Relaxed point defects in MgV2O6 (C2/m)

Each is one defect in a periodic cell, named by the atoms that it adds and removes. Nearby atoms may have rearranged, and its site needn't be the most stable one. Unless it was free, the lattice is the bulk crystal's, which may come from another functional.

Si in place of one V atom (Mg8O48SiV15, charge +1), loosely relaxed in r2SCAN:
72
Lattice="1.8758 6.9438 -6.7241 -1.8758 6.9438 6.7241 7.7786 0 7.8252" pbc="T T T"
O 3.056 6.871 -3.644
O 3.888 5.026 -2.215
O 3.441 8.622 -2.109
Si 2.746 7.142 -2.002
O 1.425 3.561 -1.467
O 1.316 6.992 -1.455
O 1.447 10.408 -1.378
O 3.852 6.11 -1.212
O 3.797 3.327 -0.229
Mg 4.857 5.054 0.556
Mg 4.984 8.979 0.716
O 0.964 12.222 0.926
O 0.993 1.631 0.986
O 0.892 5.141 0.963
O 0.864 8.749 0.964
O 5.579 6.969 1.368
O 3.394 5.204 1.917
O 3.376 8.706 1.86
O 3.408 12.287 1.995
O 3.411 1.572 2.111
V 1.804 8.695 2.346
V 1.814 1.691 2.443
V 1.816 5.187 2.362
O 8.095 6.976 2.376
V 1.819 12.165 2.362
V 6.512 6.972 2.8
V 6.654 3.51 2.931
O 1.474 6.946 2.861
V 6.728 10.432 2.943
O 1.464 10.478 2.923
O 1.508 3.406 2.954
O 6.127 8.718 3.316
O 6.155 5.247 3.362
O 1.505 5.202 4.381
O 1.518 8.672 4.373
O 6.287 3.534 4.927
V 1.126 6.928 4.907
O 6.341 6.989 4.877
O 6.401 10.392 4.928
V 1.166 3.486 4.992
V 1.162 10.333 5
O -0.477 6.958 5.245
V 5.906 5.274 5.435
V 5.943 1.781 5.475
V 5.912 8.686 5.451
V 6.006 12.141 5.475
O 4.303 5.312 5.775
O 4.309 8.692 5.803
O 4.352 1.805 5.905
O 4.434 12.027 5.914
O 2.034 3.592 6.429
O 1.982 6.969 6.36
O 6.888 1.805 6.877
O 6.75 5.238 6.901
O 6.748 8.707 6.916
O 6.931 12.148 6.884
Mg 2.995 5.321 7.31
Mg 2.966 8.615 7.346
Mg 7.752 6.964 7.749
Mg 7.768 0.015 7.794
Mg 7.744 3.538 7.766
Mg 7.728 10.414 7.809
O 3.989 3.682 8.212
O 3.942 6.962 8.25
O 3.893 10.33 8.218
O 6.448 3.374 9.312
O 6.438 6.988 9.289
O 6.376 10.53 9.292
V 4.847 6.974 9.684
O 4.556 5.23 10.226
O 4.483 8.708 10.217
O 4.378 6.969 11.697

Si in place of one V atom (Mg8O48SiV15, atomic moments summing to 0.8 μB), loosely relaxed in r2SCAN:
72
Lattice="1.8758 6.9438 -6.7241 -1.8758 6.9438 6.7241 7.7786 0 7.8252" pbc="T T T"
O 3.25 6.946 -3.719
O 3.379 5.25 -2.297
O 3.386 8.643 -2.298
Si 3.081 6.947 -1.946
O 1.4 3.474 -1.431
O 1.4 10.416 -1.432
O 1.573 6.953 -1.342
O 3.915 6.947 -0.507
O 3.869 3.466 -0.351
O 3.866 10.427 -0.348
Mg 0.059 6.948 -0.048
Mg 4.78 5.241 0.488
Mg 4.779 8.647 0.488
O 0.923 5.18 0.948
O 0.939 1.689 0.965
O 0.923 8.714 0.951
O 0.937 12.195 0.967
Mg 9.643 6.946 1.106
O 5.74 6.945 1.436
O 3.421 1.702 2.032
O 3.411 5.239 1.973
O 3.413 8.646 1.973
O 3.42 12.194 2.033
V 1.821 1.745 2.401
V 1.819 5.214 2.375
V 1.821 8.675 2.377
V 1.821 12.146 2.402
O 8.212 6.946 2.523
O 1.455 3.466 2.908
V 6.641 3.487 2.901
O 1.414 6.945 2.89
V 6.611 6.946 2.885
O 1.464 10.425 2.912
V 6.641 10.404 2.902
O 6.205 5.218 3.418
O 6.203 8.674 3.417
O 1.517 5.205 4.405
O 1.514 8.685 4.405
V 1.124 3.449 4.929
O 6.331 3.484 4.935
V 1.117 6.945 4.927
O 6.379 6.946 4.936
V 1.123 10.442 4.928
O 6.325 10.409 4.933
O -0.485 6.944 5.283
V 5.961 1.741 5.454
V 5.949 5.218 5.461
V 5.948 8.674 5.461
V 5.961 12.154 5.453
O 4.358 1.734 5.816
O 4.353 5.235 5.845
O 4.352 8.656 5.846
O 4.358 12.164 5.814
O 1.986 6.946 6.376
O 6.839 1.746 6.898
O 6.849 5.215 6.892
O 6.849 8.681 6.891
O 6.839 12.146 6.896
Mg 2.942 5.217 7.291
Mg 2.941 8.673 7.291
Mg 7.766 3.474 7.825
Mg 7.768 10.42 7.825
O 3.888 3.491 8.187
O 3.901 6.944 8.204
O 3.891 10.404 8.185
O 6.402 6.95 9.225
O 6.367 3.422 9.264
O 6.368 10.465 9.265
V 4.811 6.947 9.626
O 4.433 5.208 10.159
O 4.424 8.686 10.156
O 4.481 6.947 11.658

Si in place of one V atom (Mg8O48SiV15, charge +2, atomic moments summing to 0.9 μB), loosely relaxed in r2SCAN:
72
Lattice="1.8758 6.9438 -6.7241 -1.8758 6.9438 6.7241 7.7786 0 7.8252" pbc="T T T"
O 2.939 6.942 -3.917
O 3.604 5.421 -2.234
Si 3.049 6.942 -2.247
O 3.605 8.463 -2.233
O 1.513 3.689 -1.398
O 1.512 10.191 -1.397
O 1.544 6.947 -1.33
O 2.626 6.942 -0.443
Mg 5.003 4.935 0.73
Mg 5.003 8.951 0.725
O 1.006 1.763 0.829
O 1.009 12.123 0.827
O 0.858 5.228 1.022
O 0.852 8.653 1.023
O 5.582 6.945 1.363
O 3.399 5.132 1.89
O 3.396 8.753 1.879
O 3.419 1.581 1.957
O 3.42 12.297 1.96
V 1.825 1.719 2.282
O 8.128 6.943 2.338
V 1.825 12.164 2.282
V 1.835 5.182 2.389
V 1.835 8.703 2.386
V 6.55 6.943 2.774
O 1.527 3.378 2.923
V 6.705 3.449 2.944
O 1.628 6.943 2.937
V 6.702 10.438 2.945
O 1.524 10.506 2.921
O 6.174 5.195 3.303
O 6.177 8.691 3.305
O 1.41 5.15 4.373
O 1.42 8.736 4.374
O 6.476 6.944 4.819
V 1.217 3.389 4.93
O 6.375 3.52 4.943
V 1.121 6.944 4.887
O 6.373 10.368 4.945
V 1.219 10.496 4.931
O -0.477 6.948 5.24
V 5.987 5.251 5.415
V 5.984 8.637 5.415
V 5.944 1.765 5.497
V 5.941 12.123 5.498
O 4.393 5.307 5.773
O 4.388 8.583 5.766
O 4.351 1.789 5.899
O 4.349 12.101 5.902
O 2.1 3.522 6.347
O 2.024 6.941 6.307
O 2.099 10.37 6.352
O 6.868 1.825 6.904
O 6.859 5.302 6.878
O 6.85 8.586 6.881
O 6.87 12.065 6.903
Mg 3.023 5.3 7.269
Mg 3.023 8.585 7.268
Mg 7.768 3.531 7.796
Mg 7.767 10.355 7.795
Mg 7.618 6.943 7.941
O 3.988 3.663 8.201
O 3.962 6.944 8.237
O 3.992 10.22 8.2
O 6.429 3.466 9.333
O 6.431 10.424 9.331
O 6.378 6.937 9.456
V 4.765 6.942 9.729
O 4.385 5.208 10.244
O 4.394 8.678 10.243
O 4.408 6.943 11.765
Mg 5.884 6.943 14.463

Si in place of one V atom (Mg16O96SiV31, charge -1), relaxed in r2SCAN:
144
Lattice="7.7786 -6.9438 7.8252 7.7786 6.9438 7.8252 -3.7516 0 13.4483" pbc="T T T"
Mg -0.003 -0.002 0.032
V 1.821 -1.732 2.436
V 1.825 1.728 2.436
O 1.469 -0.001 3.061
O 1.385 -1.736 4.416
O 1.417 1.73 4.426
Si 1.061 -0.004 4.86
O -0.489 0.01 5.149
O 4.378 -1.787 5.818
O 4.374 1.778 5.819
O 2.066 -0.014 6.146
Mg -1.781 -0.005 6.55
O 6.847 -5.215 6.92
O 6.842 -1.748 6.921
O 6.84 1.743 6.921
O 6.845 5.21 6.919
Mg 2.84 -1.636 7.121
Mg 2.832 1.615 7.111
Mg 7.774 -0.003 7.849
Mg 7.783 -3.491 7.863
Mg 7.781 3.484 7.863
O 3.889 -3.477 8.17
O 3.88 -0.004 8.16
O 3.898 3.482 8.171
O 1.534 -1.71 8.686
O 1.536 1.699 8.68
O 8.716 -5.269 8.819
O 8.713 5.262 8.819
O 6.359 -3.469 9.271
O 6.351 -0.003 9.261
O 6.366 3.463 9.276
V 4.749 -3.468 9.614
O -0.483 -0.004 9.599
V 4.742 -0.003 9.607
V 4.754 3.464 9.615
O 4.34 -1.733 10.146
O 4.343 1.727 10.145
V 9.627 -1.738 10.2
V 9.628 1.731 10.199
O 9.223 -3.471 10.724
O 9.212 -0.004 10.697
O 9.229 3.464 10.724
O -0.354 -1.732 11.124
O -0.352 1.724 11.124
O 4.432 -3.468 11.65
V -0.765 -0.004 11.652
O 4.441 -0.003 11.658
O 4.432 3.464 11.652
O -2.367 -0.003 12.008
V 4.041 -1.736 12.181
O 9.31 -1.732 12.212
V 4.041 1.731 12.181
O 9.31 1.724 12.21
O 2.44 -1.733 12.554
O 2.439 1.727 12.551
V 8.867 -3.492 12.74
V 8.896 -0.004 12.735
V 8.862 3.481 12.737
O 7.262 -3.427 13.089
O 0.094 -0.004 13.109
O 7.289 -0.004 13.087
O 7.26 3.403 13.093
O 4.899 -5.172 13.626
O 4.923 -1.732 13.626
O 12.158 -1.719 13.643
O 4.919 1.725 13.627
O 12.159 1.717 13.644
O 4.906 5.169 13.624
Mg 1.057 -1.734 14.028
Mg 1.059 1.729 14.026
O 9.746 -3.455 14.187
O 9.765 -0.001 14.184
O 9.748 3.457 14.179
Mg 5.89 -3.466 14.532
Mg 5.892 -0.004 14.534
Mg 5.888 3.458 14.535
O 2.039 -3.471 14.916
O 2.025 -0.003 14.925
O 2.041 3.467 14.916
Mg 10.716 -1.747 15.075
Mg 10.716 1.744 15.074
O 6.841 -5.171 15.461
O -0.329 -1.725 15.504
O 6.847 -1.73 15.477
O -0.325 1.723 15.501
O 6.843 1.72 15.478
O 6.844 5.167 15.457
O 4.522 -3.449 16.002
O 4.504 -0.003 16.002
O 11.671 -0.002 16.004
O 4.522 3.443 16.005
V 2.921 -3.474 16.358
V 2.904 -0.003 16.368
V 2.92 3.469 16.36
O 9.327 -1.727 16.549
O 9.324 1.726 16.546
V 7.719 -5.219 16.895
O 2.509 -1.741 16.887
V 7.727 -1.74 16.919
O 2.508 1.735 16.887
V 7.725 1.733 16.919
V 7.716 5.21 16.895
O 14.132 -0.002 17.097
O 7.342 3.469 17.449
O 7.35 -3.476 17.45
O 7.33 -0.003 17.455
V 12.531 -0.002 17.457
O 12.132 -1.74 17.974
O 12.128 1.736 17.971
O 2.635 -3.486 18.388
O 2.607 -0.003 18.401
O 2.63 3.48 18.388
V 2.233 -5.22 18.914
V 2.224 -1.75 18.919
V 2.221 1.743 18.92
V 2.232 5.215 18.914
O 7.406 -1.743 18.96
O 7.406 1.737 18.96
V 7.023 -3.486 19.478
V 7.013 -0.004 19.479
O 12.21 -0.001 19.492
V 7.02 3.479 19.478
O 5.422 -3.504 19.846
O 5.41 -0.003 19.837
O 5.419 3.496 19.847
V 11.822 -1.74 20.004
V 11.819 1.738 20.004
O 10.215 -1.743 20.356
O 10.211 1.74 20.352
O 7.891 -3.485 20.927
O 7.884 -0.003 20.926
O 7.889 3.48 20.927
Mg 8.858 -1.741 21.829
Mg 8.858 1.736 21.828
O 4.995 -1.752 22.203
O 4.995 1.743 22.203
O 9.824 -0.003 22.73
O 7.48 -1.739 23.291
O 7.481 1.73 23.29
O 12.325 -0.003 23.728
V 10.74 -0.002 24.151
O 10.334 -1.732 24.697
O 10.333 1.727 24.696
O 10.438 -0.002 26.209

Mo in place of one V atom (Mg8MoO48V15, atomic moments summing to 0.9 μB), loosely relaxed in r2SCAN:
72
Lattice="1.8758 6.9438 -6.7241 -1.8758 6.9438 6.7241 7.7786 0 7.8252" pbc="T T T"
O 3.338 6.944 -3.86
O 3.383 5.183 -2.351
O 3.39 8.706 -2.351
Mo 2.951 6.946 -1.822
O 1.382 3.45 -1.468
O 1.259 6.945 -1.518
O 1.383 10.431 -1.468
O 3.885 3.476 -0.359
O 3.886 10.415 -0.356
O 3.884 6.944 -0.317
Mg 4.869 5.166 0.603
Mg 4.869 8.719 0.605
O 0.964 1.734 0.888
O 0.97 5.228 0.879
O 0.971 8.657 0.88
O 0.966 12.148 0.888
O 5.815 6.942 1.468
O 3.438 1.764 1.988
O 3.438 5.215 2.011
O 3.44 8.669 2.013
O 3.44 12.124 1.996
V 1.833 1.772 2.33
V 1.828 5.222 2.341
V 1.829 8.662 2.342
V 1.834 12.113 2.333
O 8.295 6.942 2.579
O 1.421 3.49 2.864
V 6.677 3.463 2.923
O 1.41 6.942 2.867
V 6.685 6.942 2.918
O 1.426 10.394 2.866
V 6.677 10.423 2.924
O 6.286 5.201 3.431
O 6.288 8.685 3.43
O 1.532 5.225 4.39
O 1.532 8.661 4.392
V 1.122 3.518 4.925
O 6.335 3.47 4.95
V 1.118 6.943 4.919
O 6.337 6.943 4.935
V 1.121 10.37 4.923
O 6.333 10.417 4.948
O -0.489 6.943 5.261
V 5.93 1.737 5.473
V 5.937 5.209 5.457
V 5.936 8.679 5.457
V 5.929 12.151 5.472
O 4.323 1.734 5.819
O 4.331 5.219 5.799
O 4.329 8.668 5.794
O 4.322 12.151 5.816
O 1.981 6.943 6.373
O 6.794 1.739 6.925
O 6.788 5.214 6.919
O 6.787 8.677 6.919
O 6.795 12.148 6.924
Mg 2.961 5.211 7.272
Mg 2.964 8.676 7.269
Mg 7.771 3.483 7.808
Mg 7.718 6.946 7.844
Mg 7.772 10.403 7.808
O 3.938 3.484 8.191
O 3.912 6.943 8.193
O 3.937 10.4 8.19
O 6.406 3.492 9.297
O 6.374 6.943 9.319
O 6.407 10.395 9.299
V 4.767 6.943 9.652
O 4.375 5.21 10.169
O 4.374 8.677 10.17
O 4.448 6.944 11.681
Mg 5.892 6.94 14.533

Cu in place of one Mg atom (CuMg7O48V16, charge +1), relaxed in r2SCAN:
72
Lattice="1.8758 6.9438 -6.7241 -1.8758 6.9438 6.7241 7.7786 0 7.8252" pbc="T T T"
O 3.275 7.007 -3.877
O 3.465 5.258 -2.381
O 3.424 8.7 -2.298
V 3.02 6.974 -1.798
O 1.378 3.643 -1.47
O 1.418 6.94 -1.453
O 1.404 10.384 -1.409
O 3.846 3.486 -0.384
O 3.877 6.96 -0.339
Cu 0.002 0.001 -0.001
Mg 0.002 6.94 0
Mg 0.075 3.546 0.052
Mg 4.806 5.173 0.554
Mg 4.786 8.693 0.556
O 0.809 12.361 0.836
O 0.948 8.646 0.894
O 1.093 1.978 0.952
O 0.978 5.242 0.977
O 5.827 6.85 1.512
O 5.75 10.376 1.462
O 3.338 12.232 1.873
O 3.518 1.721 2.047
O 3.46 5.297 2.046
O 3.399 8.715 2.027
V 1.763 12.241 2.305
V 1.914 1.796 2.393
V 1.858 5.268 2.417
O 8.405 6.938 2.447
V 1.787 8.727 2.353
O 1.364 10.503 2.778
V 6.686 3.384 2.93
V 6.77 6.879 2.887
O 1.422 6.998 2.938
V 6.658 10.386 2.885
O 1.577 3.536 2.982
O 6.394 8.604 3.386
O 6.45 5.132 3.468
O 1.385 5.281 4.435
O 1.337 8.753 4.355
O 6.209 10.349 4.842
V 1.123 3.498 4.936
O 6.356 6.887 4.883
V 1.012 7.005 4.936
V 1.097 10.5 4.893
O 6.418 3.382 5.044
O -0.622 6.951 5.376
V 5.923 8.617 5.406
V 5.869 12.088 5.431
V 6.018 1.645 5.518
V 5.994 5.159 5.469
O 4.382 5.169 5.794
O 4.321 8.591 5.775
O 4.265 12.16 5.777
O 4.443 1.655 5.951
O 1.955 7.032 6.31
O 2.027 3.511 6.361
O 6.801 8.638 6.846
O 6.833 5.24 6.928
O 6.689 11.904 6.873
O 6.974 1.528 6.986
Mg 2.994 5.195 7.266
Mg 2.976 8.714 7.269
Mg 7.705 10.332 7.766
O 3.907 6.924 8.163
O 3.936 10.398 8.208
O 6.376 3.498 9.226
O 6.364 6.944 9.278
O 6.405 10.237 9.291
V 4.762 6.909 9.623
O 4.359 5.183 10.122
O 4.316 8.627 10.206
O 4.506 6.878 11.701

Li in place of one Mg atom (LiMg7O48V16, charge +1), loosely relaxed in r2SCAN:
72
Lattice="1.8758 6.9438 -6.7241 -1.8758 6.9438 6.7241 7.7786 0 7.8252" pbc="T T T"
O 3.353 6.806 -3.92
O 3.203 8.586 -2.459
O 3.285 5.063 -2.353
V 3.016 6.827 -1.875
O 1.265 3.632 -1.399
O 1.496 6.841 -1.255
O 1.359 10.056 -1.321
O 4.133 6.91 -0.607
Mg 0.134 10.048 0.225
Mg 4.911 8.753 0.399
Mg 5.029 5.476 0.582
O 0.95 1.987 1.032
O 0.814 5.216 1.133
O 1.115 11.556 1.121
O 0.811 8.422 1.232
O 5.637 3.611 1.411
O 5.856 7.18 1.424
O 3.413 5.268 1.699
O 3.421 8.532 1.708
O 3.47 1.5 1.92
O 3.561 12.109 2.042
V 1.898 1.641 2.367
V 1.926 5.138 2.388
V 1.967 8.484 2.456
V 1.979 11.966 2.466
O 8.243 7.108 2.654
V 6.59 3.606 2.811
V 6.645 7.095 2.929
V 6.58 10.499 2.908
O 1.964 3.451 3.036
O 1.941 10.132 3.184
O 6.192 5.347 3.342
O 1.996 6.822 3.272
O 6.154 8.828 3.495
O 0.704 5.09 4.157
O 0.636 8.454 4.356
O 6.387 3.594 4.821
V 0.768 6.759 4.847
V 1.009 3.368 4.85
O 6.364 7.039 4.95
V 0.949 10.256 4.912
O 6.61 10.516 5.121
O -1.057 6.716 5.338
V 5.972 1.88 5.392
V 5.939 5.296 5.417
V 6.296 12.28 5.429
V 6.025 8.768 5.535
O 4.349 1.86 5.619
O 4.327 5.274 5.725
O 4.417 8.812 5.862
O 2.029 3.525 6.177
O 1.734 6.663 6.175
O 4.89 12.246 6.245
O 1.875 10.061 6.265
O 7.669 12.586 6.643
O 6.687 2.02 6.897
O 6.752 5.257 6.901
O 6.84 8.575 7.005
Mg 2.931 5.189 7.192
Mg 3.027 8.767 7.322
Mg 7.698 3.59 7.888
Mg 7.745 6.844 7.877
Li 7.588 0.622 7.992
O 3.917 3.525 8.138
O 3.866 6.938 8.092
O 6.282 10.572 9.053
O 6.311 3.583 9.344
O 6.283 6.884 9.277
V 4.686 7.019 9.575
O 4.368 8.78 10.005
O 4.212 5.266 10.219
O 4.563 7.09 11.61

Li in place of one Mg atom (LiMg7O48V16, charge +3, atomic moments summing to 1.7 μB), loosely relaxed in r2SCAN:
72
Lattice="1.8758 6.9438 -6.7241 -1.8758 6.9438 6.7241 7.7786 0 7.8252" pbc="T T T"
O 3.079 6.915 -3.952
O 3.465 5.195 -2.364
O 3.447 8.627 -2.322
V 3.015 6.909 -1.808
O 1.421 3.516 -1.53
O 1.419 6.9 -1.482
O 1.405 10.376 -1.478
Li 0.14 0.711 -0.314
O 3.862 3.454 -0.348
O 3.85 6.897 -0.322
O 3.85 10.363 -0.293
Mg 0.076 3.649 -0.039
Mg 0.105 6.843 0.053
Mg 0.223 10.06 0.088
Mg 4.666 5.147 0.527
Mg 4.703 8.674 0.566
O 0.897 1.962 0.917
O 1.057 5.208 0.928
O 0.882 11.847 0.899
O 1.093 8.497 0.951
O 8.18 6.599 1.41
O 5.746 3.588 1.558
O 5.773 10.284 1.636
O 5.607 6.946 1.729
O 3.317 12.247 1.922
O 3.352 1.642 1.981
O 3.474 5.171 2.126
O 3.495 8.613 2.177
V 1.751 1.707 2.342
V 1.724 12.142 2.335
V 1.865 5.159 2.421
V 1.883 8.603 2.455
O 1.424 3.452 2.945
V 6.744 3.462 2.886
V 6.709 6.948 2.931
O 1.456 10.356 2.896
O 1.418 6.878 2.967
V 6.763 10.455 2.967
O 6.995 5.291 3.458
O 7.034 8.642 3.475
O 1.619 5.156 4.486
O 1.519 8.625 4.455
O 5.939 3.586 4.714
O 5.843 6.994 4.662
V 1.147 3.415 4.943
V 1.145 6.871 4.945
V 1.149 10.405 4.898
O 6.411 10.493 5.088
V 5.803 12.223 5.331
V 5.858 1.84 5.441
V 5.89 5.269 5.42
O -0.436 6.795 5.355
V 6.003 8.689 5.483
O 4.222 12.207 5.653
O 4.302 1.663 5.913
O 4.373 5.234 6.027
O 4.454 8.829 5.987
O 2.036 6.931 6.421
O 6.939 5.296 6.716
O 6.778 2.156 6.784
O 6.946 8.465 6.829
Mg 2.906 5.168 7.316
Mg 2.904 8.692 7.298
O 6.026 12.431 7.479
O 3.921 6.988 8.214
O 6.407 10.155 9.09
O 6.386 3.862 9.179
O 6.377 6.849 9.253
V 4.792 6.953 9.635
O 4.212 5.24 10.195
O 4.489 8.657 10.224
O 4.519 6.933 11.892

Li in place of one Mg atom (LiMg7O48V16, charge +2, atomic moments summing to 0.8 μB), loosely relaxed in r2SCAN:
72
Lattice="1.8758 6.9438 -6.7241 -1.8758 6.9438 6.7241 7.7786 0 7.8252" pbc="T T T"
O 3.137 6.923 -3.949
O 3.454 5.195 -2.354
O 3.46 8.627 -2.323
V 3.02 6.907 -1.823
O 1.405 3.52 -1.551
O 1.418 6.905 -1.502
O 1.383 10.331 -1.505
O 3.849 3.459 -0.351
Li 0.187 0.694 -0.302
O 3.848 6.896 -0.324
O 3.826 10.355 -0.294
Mg 0.096 3.637 -0.032
Mg 0.119 6.856 0.053
Mg 0.27 10.107 0.127
Mg 4.648 5.138 0.521
Mg 4.688 8.677 0.561
O 0.942 1.965 0.908
O 1.056 5.213 0.927
O 0.986 11.856 0.889
O 1.095 8.499 0.951
O 8.189 6.607 1.419
O 5.757 3.603 1.56
O 5.801 10.23 1.641
O 5.609 6.939 1.744
O 3.392 1.689 2.02
O 3.404 12.176 2.046
O 3.472 5.164 2.135
O 3.505 8.62 2.181
V 1.784 1.709 2.345
V 1.783 12.131 2.323
V 1.859 5.163 2.43
V 1.89 8.615 2.461
O 1.418 3.454 2.944
V 6.751 3.459 2.885
V 6.709 6.938 2.947
O 1.449 10.347 2.902
O 1.438 6.882 2.959
V 6.77 10.446 2.969
O 7.005 5.287 3.472
O 7.033 8.63 3.51
O 1.525 8.641 4.444
O 1.572 5.149 4.482
O 5.932 3.584 4.72
O 5.826 6.979 4.677
V 1.127 3.415 4.934
V 1.103 6.887 4.943
V 1.137 10.401 4.883
O 6.406 10.497 5.091
O -0.496 6.863 5.224
V 5.801 12.225 5.325
V 5.861 1.837 5.447
V 5.864 5.261 5.443
V 5.995 8.689 5.488
O 4.221 12.205 5.655
O 4.304 1.66 5.921
O 4.441 8.838 5.976
O 4.351 5.211 6.063
O 1.958 6.946 6.416
O 6.923 5.295 6.73
O 6.782 2.148 6.789
O 6.928 8.462 6.837
Mg 2.848 8.659 7.244
Mg 2.787 5.222 7.265
O 6.03 12.442 7.485
O 3.923 7.012 8.195
O 6.415 10.161 9.09
O 6.4 3.838 9.183
O 6.371 6.845 9.235
V 4.784 6.953 9.614
O 4.224 5.238 10.186
O 4.498 8.655 10.226
O 4.501 6.933 11.89

Hf in place of one V atom (HfMg8O48V15, charge +1), loosely relaxed in r2SCAN:
72
Lattice="1.8758 6.9438 -6.7241 -1.8758 6.9438 6.7241 7.7786 0 7.8252" pbc="T T T"
O 3.557 6.941 -3.915
O 3.682 5.096 -2.423
O 3.67 8.785 -2.422
Hf 4.26 6.943 -1.857
O 1.423 3.587 -1.449
O 1.423 10.304 -1.447
O 2.527 6.936 -0.833
O 3.907 3.472 -0.372
Mg 0.026 3.539 0.003
Mg 0.161 6.943 0.011
Mg 0.026 10.348 0.004
O 3.717 6.941 0.102
Mg 4.774 5.095 0.718
Mg 4.774 8.792 0.718
O 0.877 1.717 0.843
O 0.877 12.168 0.842
O 0.98 5.259 0.897
O 0.981 8.626 0.895
O 5.738 6.944 1.505
O 3.381 1.919 1.913
O 3.379 11.962 1.91
O 3.398 5.049 2.16
O 3.398 8.84 2.158
V 1.788 1.79 2.279
V 1.788 12.094 2.278
V 1.779 5.185 2.391
V 1.778 8.703 2.39
O 8.267 6.943 2.517
O 1.205 3.484 2.806
O 1.198 10.402 2.804
V 6.656 3.447 2.905
O 1.44 6.944 2.906
V 6.677 6.943 2.909
V 6.657 10.439 2.907
O 6.346 5.184 3.438
O 6.345 8.702 3.44
O 1.466 5.195 4.405
O 1.468 8.694 4.406
V 1.148 3.447 4.9
O 6.036 3.434 4.905
V 1.054 6.945 4.898
O 6.325 6.943 4.88
V 1.149 10.441 4.901
O 6.035 10.453 4.907
O -0.565 6.946 5.201
V 5.752 1.69 5.413
V 5.936 5.218 5.437
V 5.935 8.668 5.438
V 5.755 12.196 5.413
O 4.077 1.378 5.676
O 4.081 12.511 5.679
O 4.368 5.326 5.895
O 4.367 8.56 5.895
O 2.034 3.47 6.348
O 1.896 6.944 6.365
O 6.94 5.236 6.797
O 6.94 8.651 6.797
O 6.574 1.758 6.861
O 6.58 12.131 6.86
Mg 2.902 5.225 7.231
Mg 2.901 8.661 7.232
O 3.944 3.477 8.165
O 3.784 6.941 8.232
O 3.944 10.41 8.163
O 6.351 6.943 9.13
O 6.379 3.537 9.268
O 6.378 10.347 9.267
V 4.779 6.943 9.593
O 4.392 5.227 10.17
O 4.388 8.659 10.167
O 4.434 6.944 11.642
Mg 5.88 6.941 14.517

Hf in place of one V atom (HfMg8O48V15, charge +3, atomic moments summing to 1.7 μB), loosely relaxed in r2SCAN:
72
Lattice="1.8758 6.9438 -6.7241 -1.8758 6.9438 6.7241 7.7786 0 7.8252" pbc="T T T"
Mg 1.878 6.938 -6.71
O 4.452 6.943 -4.048
O 3.504 5.339 -2.438
O 3.5 8.548 -2.437
Hf 4.646 6.944 -2.098
O 1.457 3.635 -1.339
O 1.458 10.266 -1.33
O 2.14 6.945 -0.555
O 3.31 6.943 -0.162
Mg 4.919 4.953 0.771
Mg 4.922 8.936 0.773
O 0.931 12.27 0.946
O 0.923 1.603 0.954
O 0.852 5.322 0.97
O 0.854 8.563 0.969
O 5.592 6.943 1.416
O 3.439 2.231 1.787
O 3.443 11.649 1.797
O 3.344 5.171 1.985
O 3.347 8.711 1.986
V 1.937 1.808 2.278
V 1.94 12.077 2.277
V 1.754 5.202 2.411
O 8.135 6.939 2.392
V 1.756 8.684 2.41
V 6.564 6.941 2.824
V 6.666 3.432 2.926
O 1.319 3.458 2.865
O 1.318 10.429 2.863
V 6.672 10.451 2.928
O 1.458 6.943 2.965
O 6.212 5.173 3.346
O 6.216 8.71 3.346
O 1.41 5.168 4.422
O 1.408 8.721 4.421
O 6.423 6.942 4.828
V 1.143 3.385 4.882
O 6.108 3.452 4.94
V 1.027 6.945 4.921
O 6.099 10.434 4.937
V 1.143 10.505 4.879
O -0.586 6.944 5.226
V 5.929 5.248 5.404
V 5.93 8.637 5.403
V 5.798 1.723 5.462
V 5.8 12.163 5.459
O 4.089 1.406 5.694
O 4.093 12.485 5.694
O 4.348 5.388 5.772
O 4.349 8.494 5.772
O 2.155 3.379 6.231
O 2.154 10.511 6.228
O 1.881 6.945 6.383
O 6.83 5.269 6.846
O 6.835 8.624 6.842
O 6.615 1.828 6.902
O 6.62 12.056 6.898
Mg 2.944 5.251 7.173
Mg 2.945 8.636 7.169
Mg 7.738 3.565 7.843
Mg 7.739 10.324 7.85
Mg 7.585 6.944 7.931
O 4.077 3.585 8.122
O 4.074 10.303 8.118
O 3.772 6.939 8.241
O 6.271 6.951 9.339
O 6.41 3.517 9.391
O 6.404 10.352 9.392
V 4.679 6.945 9.666
O 4.299 5.225 10.217
O 4.279 8.662 10.212
O 4.432 6.945 11.729
